Relaxed structures: Ge0.875Sn0.125/Si0.78125Ge0.21875 on Si0.5Ge0.5(001)

Each layer is strained to the substrate's lattice, and an alloy is one quasirandom cell.

A superlattice of the two layers (Ge52Si39Sn5), relaxed in r2SCAN:
96
Lattice="7.8362 0 0 0 7.8362 0 0 0 34.0789" pbc="T T T"
Ge 3.944 3.913 0.741
Ge 7.812 3.937 0.714
Ge 7.828 7.809 0.745
Ge 3.933 7.835 0.758
Ge 1.947 3.946 2.126
Ge 5.893 3.923 2.216
Ge 1.952 7.804 2.185
Ge 5.892 7.821 2.221
Ge 1.881 1.986 3.522
Ge 5.964 1.955 3.636
Ge 1.976 5.843 3.646
Ge 5.868 5.87 3.696
Ge 0.058 1.981 5.101
Sn 3.87 1.976 5.118
Ge 0.027 5.853 5.096
Ge 3.898 5.841 5.159
Ge 0.107 7.825 6.498
Ge 0.032 3.929 6.595
Ge 3.791 7.754 6.626
Ge 3.904 3.976 6.724
Sn 5.906 0.051 8.043
Ge 5.923 3.901 8.064
Ge 1.929 3.953 8.148
Ge 1.908 7.792 8.135
Ge 1.882 1.954 9.535
Ge 5.976 2.059 9.611
Ge 1.938 5.875 9.667
Sn 5.87 5.814 9.762
Ge 0.032 1.985 11.12
Sn 3.908 1.976 11.131
Ge 0.106 5.864 11.227
Ge 3.792 5.864 11.26
Ge 0.024 0.011 12.592
Ge 0.051 3.917 12.639
Ge 3.894 7.783 12.726
Ge 3.867 3.974 12.757
Ge 1.912 0.001 14.131
Ge 5.913 3.959 14.083
Ge 5.923 7.802 14.077
Ge 1.919 3.927 14.186
Ge 5.971 1.961 15.463
Ge 1.862 1.949 15.56
Ge 1.927 5.896 15.619
Ge 5.909 5.882 15.593
Sn 3.947 1.932 17.032
Ge 3.924 5.91 17.033
Ge 7.804 1.961 17.057
Ge 7.828 5.879 17.093
Si 7.819 0.007 18.465
Si 7.824 3.914 18.476
Ge 3.93 4.005 18.54
Si 3.935 7.748 18.546
Si 1.939 0.007 19.807
Si 1.923 3.909 19.845
Si 5.915 3.938 19.883
Si 5.899 7.814 19.861
Si 1.954 1.945 21.171
Si 5.883 1.952 21.19
Ge 1.927 5.89 21.212
Si 5.906 5.882 21.238
Si 3.913 1.929 22.514
Si 0.006 1.95 22.538
Si 3.934 5.906 22.554
Si 7.818 5.884 22.613
Si 3.92 0.013 23.911
Si 7.835 0.015 23.917
Si 0.024 3.902 23.898
Ge 3.893 3.905 23.891
Si 1.953 0.024 25.252
Si 5.884 0.028 25.257
Si 1.932 3.893 25.279
Ge 5.905 3.889 25.285
Si 1.927 1.95 26.621
Si 5.908 1.924 26.646
Ge 1.95 5.885 26.643
Ge 5.885 5.912 26.669
Si 0.003 1.946 28.009
Ge 3.915 1.927 27.977
Si 3.911 5.903 28.032
Si 0.007 5.885 28.06
Si 0.006 0.01 29.385
Ge 3.92 3.926 29.388
Si 7.835 3.903 29.37
Si 3.912 7.825 29.391
Si 1.96 0.026 30.727
Si 5.877 0.004 30.722
Si 1.933 3.886 30.736
Si 5.905 3.909 30.748
Si 5.883 1.948 32.087
Si 1.956 1.953 32.103
Ge 1.96 5.876 32.088
Si 5.879 5.883 32.065
Si 7.83 1.945 33.443
Si 3.928 1.953 33.432
Si 3.956 5.876 33.444
Si 7.801 5.884 33.419
